Relaxed structures from a DFT study of the reaction In-O + H2O → In-OH + H-O of one molecule with one In-O bond in amorphous In2O3

They can include metastable forms, forms that only their symmetry keeps from distorting, and reference structures, such as a clean host or a free molecule. Many lattices were held, and may come from another functional. Learned potentials proposed many of the starting structures, and made any amorphous part.

A cell of the film after the reaction (2 H, 42 In and 64 O atoms), relaxed in r2SCAN+rVV10:
108
Lattice="11.1558 -0.2414 0.0175 -0.2444 11.0347 -0.1918 0.016 -0.192 11.0832" pbc="T T T"
O 10.145 6.426 -0.083
O 1.799 7.511 -0.077
O 10.448 3.721 0.047
O 7.576 5.73 0.186
O 2.461 10.582 0.34
In 4.418 1.004 0.358
O 0.234 1.305 0.369
In 6.462 9.815 0.446
O 4.752 8.097 0.647
In 9.524 10.767 0.889
O 2.803 2.255 0.951
In 6.559 3.993 0.984
O 2.069 4.829 1.076
In 8.626 7.34 1.134
In 0.618 6.383 1.456
O 5.491 2.307 1.685
O 8.101 9.323 1.808
O 5 10.614 1.783
In 9.913 3.102 1.92
In 1.603 0.777 1.986
O 5.043 5.113 2.051
In 3.588 8.954 2.229
In 3.604 3.607 2.314
O 10.371 7.439 2.347
O 8.076 4.055 2.424
O 9.013 1.297 2.468
O 10.834 10.449 2.564
O 0.612 2.497 2.862
O 10.819 4.783 2.936
O 1.899 7.59 2.857
O 2.38 10.45 3.13
O 7.749 6.962 3.201
In 5.768 0.94 3.436
In 0.475 9.035 3.503
In 5.859 6.188 3.602
O 4.412 7.753 3.71
In 8.084 8.994 3.935
O 3.954 1.979 3.969
O 2.782 4.491 4.025
In 10.308 0.926 4.102
In 9.81 6.214 4.153
In 7.823 3.354 4.309
O 6.25 10.124 4.362
In 0.725 3.865 4.522
In 2.562 6.569 4.619
O 5.991 4.369 4.798
O 9.959 8.202 4.756
O 6.832 1.707 5.028
O 9.741 2.798 4.977
In 2.693 0.598 5.111
O 8.952 10.664 5.076
O 0.843 1.489 5.303
O 0.572 6.064 5.268
O 0.933 9.814 5.381
In 4.159 3.56 5.513
O 8.636 5.096 5.511
In 4.924 8.929 5.465
O 5.714 6.809 5.702
H 7.017 7.665 5.904
O 7.752 8.318 6.016
O 3.247 7.86 6.2
O 3.702 10.571 6.157
In 7.409 0.101 6.34
O 2.991 5.259 6.483
In 10.033 9.405 6.512
O 3.153 2.138 6.675
O 0.62 3.731 6.691
In 6.907 5.315 6.652
In 9.653 3.747 6.952
In 1.964 9.269 7.049
O 5.824 9.578 7.31
In 0.583 1.689 7.369
In 1.101 5.642 7.438
In 4.378 6.476 7.404
O 5.07 4.166 7.499
H 9.665 6.903 7.804
O 8.48 10.376 7.751
O 0.263 10.659 7.765
O 6.713 1.27 8.001
O 7.878 4.149 8.081
O 1.268 7.601 8.135
O 9.592 7.857 8.069
O 9.875 2.03 8.17
O 6.476 6.678 8.221
In 4.851 0.07 8.298
O 10.296 5.305 8.308
In 7.493 8.578 8.255
In 3.239 3.144 8.439
O 2.75 10.091 8.769
In 6.212 3.147 8.961
O 1.666 1.85 9.19
In 8.472 1.024 9.282
O 2.044 4.583 9.289
O 4.065 7.029 9.34
O 4.538 1.856 9.505
In -0.05 7.762 9.7
In 1.2 -0.127 9.98
In 9.117 4.6 9.958
O 5.062 10.29 10.085
In 6.005 6.542 10.298
In 3.373 8.785 10.28
O 7.698 2.863 10.43
O 5.087 4.579 10.392
O 7.407 8.125 10.374
O 10.704 9.319 10.609
In 3.173 5.66 10.709
In 1.199 3.042 10.874
O 8.16 -0.061 10.95

A cell of the film after the gas was taken out (42 In and 63 O atoms), relaxed in r2SCAN+rVV10:
105
Lattice="11.1558 -0.2414 0.0175 -0.2444 11.0347 -0.1918 0.016 -0.192 11.0832" pbc="T T T"
O 10.312 6.487 0.046
O 10.455 3.684 0.163
O 7.7 5.66 0.217
In 4.436 0.949 0.281
O 2.528 10.538 0.304
O 0.3 1.233 0.359
O 2.344 7.565 0.407
O 5.019 8.107 0.612
In 6.477 9.739 0.562
In 9.584 10.721 0.805
O 2.807 2.238 0.948
In 6.575 3.98 0.984
O 2.007 4.776 1.079
In 8.687 7.331 1.168
In 0.691 6.433 1.513
O 5.479 2.285 1.634
O 4.921 10.58 1.74
O 4.941 5.212 1.833
O 8.186 9.384 1.801
In 1.668 0.776 1.999
In 9.844 3.109 2.012
In 3.485 8.735 2.068
In 3.636 3.623 2.298
O 9.058 1.222 2.391
O 10.891 10.471 2.519
O 7.981 3.907 2.567
O 10.304 7.535 2.648
O 10.78 4.809 2.965
O 7.606 6.967 2.997
O 1.825 7.519 2.999
O 0.533 2.461 3.116
O 2.374 10.354 3.192
In 5.629 0.913 3.377
In 0.566 9.134 3.492
In 5.777 6.196 3.552
O 4.352 7.758 3.732
O 3.776 1.974 3.843
In 7.94 8.897 3.833
O 2.822 4.59 3.983
In 10.25 0.884 4.134
In 9.892 6.239 4.285
O 6.287 10.115 4.316
O 5.71 4.331 4.445
In 7.565 3.386 4.521
In 0.846 4.05 4.464
In 2.589 6.658 4.763
O 8.982 10.38 4.919
In 2.734 0.655 5.111
O 6.373 1.738 5.08
O 0.582 6.05 5.347
O 8.905 7.751 5.383
O 0.702 0.837 5.463
O 9.066 2.175 5.502
In 4.133 3.566 5.501
O 8.707 4.957 5.505
O 0.582 8.913 5.511
In 5.047 8.897 5.494
O 6.038 6.883 5.675
O 3.67 10.523 6.139
In 7.602 0.379 6.195
O 3.439 7.836 6.354
O 0.482 3.631 6.516
O 2.999 5.289 6.48
In 9.984 9.323 6.549
O 2.967 2.2 6.594
In 7.883 6.458 6.838
In 9.573 3.687 7.033
In 1.972 9.169 7.064
O 6.125 9.751 7.157
In 4.678 6.296 7.345
In 0.57 1.626 7.392
O 4.965 4.069 7.484
In 1.185 5.559 7.54
O 8.628 10.62 7.628
O 0.351 10.535 7.751
O 6.842 1.416 7.951
O 9.171 7.896 8.004
O 7.924 4.557 8.142
In 4.976 0.048 8.228
O 6.485 7.074 8.278
O 1.272 7.558 8.294
O 10.432 5.288 8.429
O 10.071 2.223 8.481
In 3.304 3.037 8.466
In 7.52 9.092 8.692
O 2.882 10.031 8.732
In 6.333 3.293 8.831
O 1.718 1.755 9.179
In 8.528 1.152 9.301
O 4.099 6.83 9.322
O 2.122 4.494 9.352
In 10.679 7.441 9.402
O 4.643 1.773 9.464
In 1.042 10.774 9.786
In 9.201 4.554 10.018
O 5.231 10.191 9.997
In 3.524 8.672 10.171
O 5.259 4.521 10.326
In 6.132 6.523 10.29
O 7.733 2.851 10.396
O 7.586 8.047 10.542
O 10.726 9.201 10.537
O 8.237 -0.334 10.669
In 1.18 3 10.828
In 3.343 5.546 10.839

A cell of the film after the gas was taken out (42 In and 63 O atoms), relaxed in r2SCAN+rVV10:
105
Lattice="11.1558 -0.2414 0.0175 -0.2444 11.0347 -0.1918 0.016 -0.192 11.0832" pbc="T T T"
O 10.427 3.656 0.086
O 10.284 6.506 0.07
O 7.67 5.681 0.185
In 4.44 0.957 0.28
O 0.295 1.239 0.306
O 2.518 10.541 0.286
O 2.326 7.572 0.445
O 4.988 8.119 0.623
In 6.445 9.747 0.562
In 9.555 10.753 0.747
O 2.823 2.241 0.934
In 6.534 3.998 0.928
O 1.972 4.776 1.098
In 8.648 7.333 1.182
In 0.665 6.441 1.524
O 5.497 2.301 1.604
O 4.847 5.214 1.805
O 8.168 9.433 1.779
O 4.932 10.619 1.754
In 1.643 0.775 1.949
In 9.864 3.159 1.986
In 3.454 8.749 2.073
O 9.061 1.264 2.297
In 3.575 3.609 2.337
O 7.99 4.005 2.444
O 10.861 10.474 2.47
O 10.229 7.593 2.681
O 0.614 2.468 2.982
O 10.769 4.864 2.952
O 7.496 7.042 2.961
O 1.758 7.525 3.025
O 2.353 10.369 3.167
In 5.771 0.985 3.334
In 5.723 6.191 3.535
In 0.54 9.173 3.483
O 4.284 7.728 3.723
In 7.938 8.953 3.797
O 3.934 1.989 3.897
In 10.263 0.919 4.04
O 2.716 4.527 4.024
In 9.925 6.311 4.325
O 6.232 10.094 4.336
In 7.696 3.537 4.419
O 5.725 4.298 4.4
In 0.672 3.957 4.513
In 2.504 6.607 4.764
O 6.853 1.719 4.906
O 8.953 10.501 4.918
O 9.678 2.776 4.967
In 2.777 0.688 5.069
O 0.744 0.924 5.387
O 0.518 6.014 5.401
O 8.839 7.84 5.366
In 4.108 3.63 5.506
O 8.652 5.106 5.528
O 0.508 8.907 5.499
In 4.966 8.859 5.47
O 5.962 6.873 5.679
O 3.631 10.502 6.119
In 7.462 0.201 6.223
O 3.355 7.827 6.341
O 2.994 5.308 6.49
In 9.933 9.345 6.544
O 3.063 2.17 6.606
O 0.615 3.678 6.657
In 7.812 6.525 6.835
In 9.655 3.828 6.982
In 1.918 9.181 7.039
O 6.038 9.708 7.167
In 0.575 1.644 7.348
In 4.631 6.329 7.369
O 4.955 4.111 7.477
In 1.227 5.581 7.62
O 8.546 10.579 7.618
O 0.312 10.567 7.708
O 6.766 1.403 7.879
O 9.133 7.897 8.002
O 7.934 4.582 8.112
In 4.899 0.052 8.224
O 9.936 2.165 8.232
O 6.437 7.109 8.292
O 1.254 7.593 8.326
In 3.293 3.055 8.468
O 10.444 5.311 8.465
In 7.471 9.092 8.721
O 2.833 10.035 8.715
In 6.333 3.313 8.774
In 8.472 1.162 9.241
O 1.685 1.786 9.156
O 2.157 4.518 9.398
O 4.06 6.833 9.351
In 10.639 7.447 9.408
O 4.628 1.781 9.462
In 1.02 10.795 9.749
In 9.162 4.576 10.005
O 5.196 10.176 9.982
In 3.472 8.676 10.171
O 7.709 2.855 10.335
O 5.261 4.53 10.302
In 6.1 6.545 10.294
O 10.697 9.227 10.497
O 8.193 -0.326 10.617
O 7.562 8.054 10.561
In 1.189 3.019 10.838
In 3.368 5.549 10.923
